Relaxed surfaces of Pt2GeSi (P21/m)

Miller indices refer to the conventional cell with roughly a = 5.7 Å, b = 3.6 Å, c = 6.0 Å, beta = 90.2°. A slab's termination, or an adsorbate's site, needn't be the most stable one. Unless it was free, the lattice is the bulk crystal's, which may come from another functional.

A (001) slab (6 Ge, 12 Pt and 6 Si atoms), relaxed in PBEsol:
24
Lattice="3.65 0 0 0 5.6499 0 0 0 31.2647" pbc="T T F"
Ge 2.737 3.935 6.995
Pt 0.912 0.035 8.036
Pt 0.912 2.901 8.409
Si 2.737 1.203 8.952
Si 0.912 4.594 10.132
Pt 2.737 2.866 10.683
Pt 2.737 5.641 11.393
Ge 0.912 1.777 12.057
Ge 2.737 3.862 13.138
Pt 0.912 0.025 13.87
Pt 0.912 2.805 14.529
Si 2.737 1.026 15.129
Si 0.912 4.594 16.136
Pt 2.737 2.815 16.736
Pt 2.737 5.596 17.395
Ge 0.912 1.758 18.127
Ge 2.737 3.843 19.208
Pt 0.912 5.629 19.872
Pt 0.912 2.754 20.582
Si 2.737 1.026 21.133
Si 0.912 4.418 22.313
Pt 2.737 2.719 22.856
Pt 2.737 5.586 23.229
Ge 0.912 1.685 24.27

A (011) slab (8 Ge, 16 Pt and 8 Si atoms), relaxed in PBEsol:
32
Lattice="5.6499 0 0 -0.0296 7.0523 0 0 0 25.6986" pbc="T T F"
Ge 1.85 0.745 7.031
Si 1.052 4.253 7.354
Pt 0.062 2.198 8.206
Pt 2.848 5.659 8.153
Pt 0.063 6.303 8.302
Pt 2.796 2.87 8.404
Ge 3.866 0.735 9.08
Si 4.628 4.261 9.082
Si 1.108 2.544 10.29
Ge 1.725 6.085 10.287
Pt 2.836 3.962 11.146
Pt 0.008 0.568 11.218
Pt 5.609 4.534 11.345
Pt 2.819 1.139 11.474
Si 4.595 2.532 12.295
Ge 3.858 6.061 12.318
Si 1.025 0.742 13.404
Ge 1.732 4.266 13.381
Pt 2.801 2.135 14.224
Pt -0.018 5.792 14.354
Pt 5.612 2.706 14.48
Pt 2.754 6.365 14.552
Si 4.513 0.731 15.408
Ge 3.866 4.241 15.411
Ge 1.754 2.539 16.618
Si 0.963 6.065 16.617
Pt 2.824 0.404 17.295
Pt 5.528 4.023 17.397
Pt 5.558 1.076 17.492
Pt 2.743 4.667 17.546
Si 4.538 6.073 18.345
Ge 3.771 2.529 18.667

A (10-1) slab (6 Ge, 12 Pt and 6 Si atoms), relaxed in PBEsol:
24
Lattice="3.65 0 0 0 8.2463 0 0 0 25.8381" pbc="T T F"
Ge 2.737 5.166 7.165
Si 2.737 1.784 7.831
Pt 0.912 3.416 7.991
Pt 2.737 7.616 8.157
Pt 0.912 1.065 9.554
Si 0.912 6.884 9.597
Pt 2.737 5.242 9.728
Ge 0.912 3.521 10.453
Ge 2.737 1.362 11.272
Si 2.737 6.243 11.958
Pt 0.912 7.862 12.058
Pt 2.737 3.829 12.209
Pt 0.912 5.506 13.629
Pt 2.737 1.473 13.78
Si 0.912 3.092 13.881
Ge 0.912 7.974 14.566
Ge 2.737 5.815 15.385
Pt 0.912 4.093 16.11
Si 2.737 2.452 16.241
Pt 2.737 0.024 16.284
Pt 0.912 1.719 17.681
Pt 2.737 5.92 17.847
Si 0.912 7.552 18.007
Ge 0.912 4.17 18.674

A (210) slab (10 Ge, 20 Pt and 10 Si atoms), relaxed in PBEsol:
40
Lattice="6.0344 0 0 0.0277 9.231 0 0 0 24.875" pbc="T T F"
Ge 0.818 0.232 7.121
Si 2.183 4.822 7.349
Pt 1.922 2.413 7.599
Pt 1.235 7.046 7.671
Ge 5.243 5.987 8.514
Pt 4.004 3.861 8.642
Pt 4.995 8.575 8.57
Si 3.679 1.343 8.73
Ge 0.374 3.346 9.187
Si 2.7 7.97 9.197
Pt 1.342 0.695 9.763
Pt 1.85 5.315 9.797
Pt 4.836 2.183 10.817
Pt 4.095 6.78 10.77
Ge 5.529 8.86 11.029
Si 3.544 4.244 11.071
Ge 0.439 6.196 11.545
Si 2.57 1.558 11.587
Pt 1.261 3.568 11.901
Pt 1.905 8.237 11.894
Pt 4.129 0.423 12.981
Pt 4.774 5.091 12.974
Ge 5.595 2.464 13.33
Si 3.465 7.101 13.288
Si 2.49 4.415 13.804
Ge 0.533 9.03 13.846
Pt 1.939 1.879 14.105
Pt 1.199 6.476 14.058
Pt 4.185 3.345 15.078
Pt 4.692 7.965 15.112
Si 3.334 0.689 15.678
Ge 5.661 5.313 15.688
Si 2.355 7.316 16.145
Pt 2.03 4.798 16.233
Pt 1.039 0.085 16.305
Ge 0.791 2.673 16.361
Pt 4.799 1.614 17.204
Pt 4.113 6.246 17.276
Si 3.851 3.838 17.526
Ge 5.217 8.427 17.754

A (001) slab (24 Ge, 48 Pt and 24 Si atoms), relaxed in PBEsol:
96
Lattice="9.231 0 0 -2.3148 8.9361 0 0 0 31.2647" pbc="T T F"
Ge 4.613 1.473 6.851
Ge -1.16 5.941 6.851
Ge 2.067 4.144 6.994
Ge 5.525 8.612 6.994
Pt 6.898 1.926 8.027
Pt 4.48 3.796 8.022
Pt 1.125 6.394 8.027
Pt -1.293 8.265 8.022
Pt 2.3 1.961 8.356
Pt -0.108 3.825 8.355
Pt 5.758 6.429 8.356
Pt 3.35 8.293 8.355
Si 6.764 4.252 8.464
Si 0.991 8.72 8.464
Si -0.065 1.391 8.927
Si 3.393 5.859 8.927
Si 6.405 0.875 10.089
Si 3.583 3.062 10.086
Si 0.632 5.343 10.089
Si 7.041 7.53 10.086
Pt 3.91 0.572 10.65
Pt 1.043 2.827 10.716
Pt 7.368 5.04 10.65
Pt 4.502 7.295 10.716
Pt 8.52 0.558 11.293
Pt 2.748 5.026 11.293
Pt 5.601 2.755 11.412
Pt -0.172 7.223 11.412
Ge 1.819 0.813 12.017
Ge 8.129 3.075 12.009
Ge 5.278 5.281 12.017
Ge 2.356 7.543 12.009
Ge 4.53 1.372 13.128
Ge 1.649 3.606 13.096
Ge -1.243 5.84 13.128
Ge 5.107 8.074 13.096
Pt 7.092 1.672 13.835
Pt 1.319 6.14 13.835
Pt 4.182 3.927 13.852
Pt -1.591 8.395 13.852
Pt 2.436 1.65 14.502
Pt -0.447 3.877 14.495
Pt 5.894 6.118 14.502
Pt 3.011 8.345 14.495
Si -0.094 1.368 15.107
Si 6.255 3.589 15.092
Si 3.364 5.836 15.107
Si 0.482 8.057 15.092
Si 6.423 0.824 16.097
Si 3.532 3.07 16.112
Si 0.65 5.292 16.097
Si 6.99 7.539 16.112
Pt 3.893 0.541 16.702
Pt 1.003 2.783 16.709
Pt 7.351 5.009 16.702
Pt 4.461 7.251 16.709
Pt 8.468 0.52 17.369
Pt 5.605 2.732 17.352
Pt 2.695 4.988 17.369
Pt -0.167 7.2 17.352
Ge 1.799 0.819 18.076
Ge 8.138 3.053 18.108
Ge 5.257 5.287 18.076
Ge 2.365 7.521 18.108
Ge 4.509 1.379 19.187
Ge 1.658 3.585 19.195
Ge -1.263 5.847 19.187
Ge 5.116 8.053 19.195
Pt 4.186 3.904 19.792
Pt -1.587 8.372 19.792
Pt 7.039 1.633 19.91
Pt 1.267 6.101 19.91
Pt -0.487 3.833 20.488
Pt 2.971 8.301 20.488
Pt 2.419 1.619 20.554
Pt 5.877 6.087 20.554
Si -0.076 1.316 21.115
Si 6.204 3.597 21.118
Si 3.382 5.784 21.115
Si 0.431 8.065 21.118
Si 6.394 0.801 22.277
Si 0.621 5.269 22.277
Si 3.023 2.407 22.74
Si 6.481 6.875 22.74
Pt 4.029 0.231 22.848
Pt 0.664 2.834 22.849
Pt 7.487 4.699 22.848
Pt 4.122 7.302 22.849
Pt 8.662 0.265 23.177
Pt 5.307 2.863 23.181
Pt 2.889 4.733 23.177
Pt -0.466 7.331 23.181
Ge 7.72 2.515 24.21
Ge 1.947 6.983 24.21
Ge 1.716 0.718 24.353
Ge 5.174 5.186 24.353
